Relaxed structures: CuAl3As2Se2

In CuAl3As2Se2, every Se atom was replaced by S or Te. Each began in the structure of CuAl3As2Se2, and the atoms and the lattice relaxed within its symmetry.

CuAl3As2Se2 (P-4m2), relaxed in PBEsol (VASP):
{"group": "P-4m2", "cell": {"a": 3.973, "c": 11.213}, "sites": [["Al", "1d", 0, 0, 0.5], ["Al", "2f", 0.5, 0.5, 0.2454], ["As", "2g", 0, 0.5, 0.372], ["Cu", "1a", 0, 0, 0], ["Se", "2g", 0, 0.5, 0.8809]]}

CuAl3As2Se2 (P-4m2), relaxed in LDA (GPAW):
{"group": "P-4m2", "cell": {"a": 3.941, "c": 11.105}, "sites": [["Al", "1d", 0, 0, 0.5], ["Al", "2f", 0.5, 0.5, 0.2449], ["As", "2g", 0, 0.5, 0.3718], ["Cu", "1a", 0, 0, 0], ["Se", "2g", 0, 0.5, 0.8818]]}

CuAl3As2Se2 (P-4m2), relaxed in SCAN+rVV10 (VASP):
{"group": "P-4m2", "cell": {"a": 3.964, "c": 11.202}, "sites": [["Al", "1d", 0, 0, 0.5], ["Al", "2f", 0.5, 0.5, 0.2463], ["As", "2g", 0, 0.5, 0.3725], ["Cu", "1a", 0, 0, 0], ["Se", "2g", 0, 0.5, 0.8789]]}

CuAl3As2Se2 (P-4m2), relaxed in HSE06 (VASP):
{"group": "P-4m2", "cell": {"a": 3.973, "c": 11.337}, "sites": [["Al", "1d", 0, 0, 0.5], ["Al", "2f", 0.5, 0.5, 0.2485], ["As", "2g", 0, 0.5, 0.3737], ["Cu", "1a", 0, 0, 0], ["Se", "2g", 0, 0.5, 0.875]]}

CuAl3As2S2 (P-4m2), relaxed in PBEsol (VASP):
{"group": "P-4m2", "cell": {"a": 3.886, "c": 10.808}, "sites": [["Al", "1d", 0, 0, 0.5], ["Al", "2f", 0.5, 0.5, 0.2311], ["As", "2g", 0, 0.5, 0.3648], ["Cu", "1a", 0, 0, 0], ["S", "2g", 0, 0.5, 0.8863]]}

CuAl3As2S2 (P-4m2), relaxed in LDA (GPAW):
{"group": "P-4m2", "cell": {"a": 3.855, "c": 10.716}, "sites": [["Al", "1d", 0, 0, 0.5], ["Al", "2f", 0.5, 0.5, 0.2309], ["As", "2g", 0, 0.5, 0.3647], ["Cu", "1a", 0, 0, 0], ["S", "2g", 0, 0.5, 0.8871]]}

CuAl3As2S2 (P-4m2), relaxed in SCAN+rVV10 (VASP):
{"group": "P-4m2", "cell": {"a": 3.878, "c": 10.794}, "sites": [["Al", "1d", 0, 0, 0.5], ["Al", "2f", 0.5, 0.5, 0.2323], ["As", "2g", 0, 0.5, 0.3654], ["Cu", "1a", 0, 0, 0], ["S", "2g", 0, 0.5, 0.8841]]}

CuAl3As2S2 (P-4m2), relaxed in HSE06 (VASP):
{"group": "P-4m2", "cell": {"a": 3.89, "c": 10.935}, "sites": [["Al", "1d", 0, 0, 0.5], ["Al", "2f", 0.5, 0.5, 0.235], ["As", "2g", 0, 0.5, 0.3669], ["Cu", "1a", 0, 0, 0], ["S", "2g", 0, 0.5, 0.8801]]}

CuAl3As2Te2 (P-4m2), relaxed in PBEsol (VASP):
{"group": "P-4m2", "cell": {"a": 4.117, "c": 11.731}, "sites": [["Al", "1d", 0, 0, 0.5], ["Al", "2f", 0.5, 0.5, 0.2643], ["As", "2g", 0, 0.5, 0.3818], ["Cu", "1a", 0, 0, 0], ["Te", "2g", 0, 0.5, 0.8751]]}

CuAl3As2Te2 (P-4m2), relaxed in LDA (GPAW):
{"group": "P-4m2", "cell": {"a": 4.08, "c": 11.603}, "sites": [["Al", "1d", 0, 0, 0.5], ["Al", "2f", 0.5, 0.5, 0.2635], ["As", "2g", 0, 0.5, 0.3814], ["Cu", "1a", 0, 0, 0], ["Te", "2g", 0, 0.5, 0.8763]]}

CuAl3As2Te2 (P-4m2), relaxed in SCAN+rVV10 (VASP):
{"group": "P-4m2", "cell": {"a": 4.1, "c": 11.734}, "sites": [["Al", "1d", 0, 0, 0.5], ["Al", "2f", 0.5, 0.5, 0.2646], ["As", "2g", 0, 0.5, 0.382], ["Cu", "1a", 0, 0, 0], ["Te", "2g", 0, 0.5, 0.8747]]}

CuAl3As2S2 (P-4m2), held on the lattice of CuAl3As2Se2, relaxed in r2SCAN (VASP):
{"group": "P-4m2", "cell": {"a": 3.973, "c": 11.264}, "sites": [["Al", "1d", 0, 0, 0.5], ["Al", "2f", 0.5, 0.5, 0.2357], ["As", "2g", 0, 0.5, 0.3671], ["Cu", "1a", 0, 0, 0], ["S", "2g", 0, 0.5, 0.8797]]}

CuAl3As2S2 (P-4m2), held on the lattice of CuAl3As2Se2, relaxed in PBEsol (VASP):
{"group": "P-4m2", "cell": {"a": 3.973, "c": 11.213}, "sites": [["Al", "1d", 0, 0, 0.5], ["Al", "2f", 0.5, 0.5, 0.2331], ["As", "2g", 0, 0.5, 0.3658], ["Cu", "1a", 0, 0, 0], ["S", "2g", 0, 0.5, 0.884]]}

CuAl3As2S2 (P-4m2), held on the lattice of CuAl3As2Se2, relaxed in LDA (GPAW):
{"group": "P-4m2", "cell": {"a": 3.941, "c": 11.105}, "sites": [["Al", "1d", 0, 0, 0.5], ["Al", "2f", 0.5, 0.5, 0.2326], ["As", "2g", 0, 0.5, 0.3655], ["Cu", "1a", 0, 0, 0], ["S", "2g", 0, 0.5, 0.8853]]}

CuAl3As2S2 (P-4m2), held on the lattice of CuAl3As2Se2, relaxed in SCAN+rVV10 (VASP):
{"group": "P-4m2", "cell": {"a": 3.964, "c": 11.202}, "sites": [["Al", "1d", 0, 0, 0.5], ["Al", "2f", 0.5, 0.5, 0.2348], ["As", "2g", 0, 0.5, 0.3666], ["Cu", "1a", 0, 0, 0], ["S", "2g", 0, 0.5, 0.8809]]}

CuAl3As2S2 (P-4m2), held on the lattice of CuAl3As2Se2, relaxed in HSE06 (VASP):
{"group": "P-4m2", "cell": {"a": 3.973, "c": 11.337}, "sites": [["Al", "1d", 0, 0, 0.5], ["Al", "2f", 0.5, 0.5, 0.2382], ["As", "2g", 0, 0.5, 0.3685], ["Cu", "1a", 0, 0, 0], ["S", "2g", 0, 0.5, 0.8758]]}
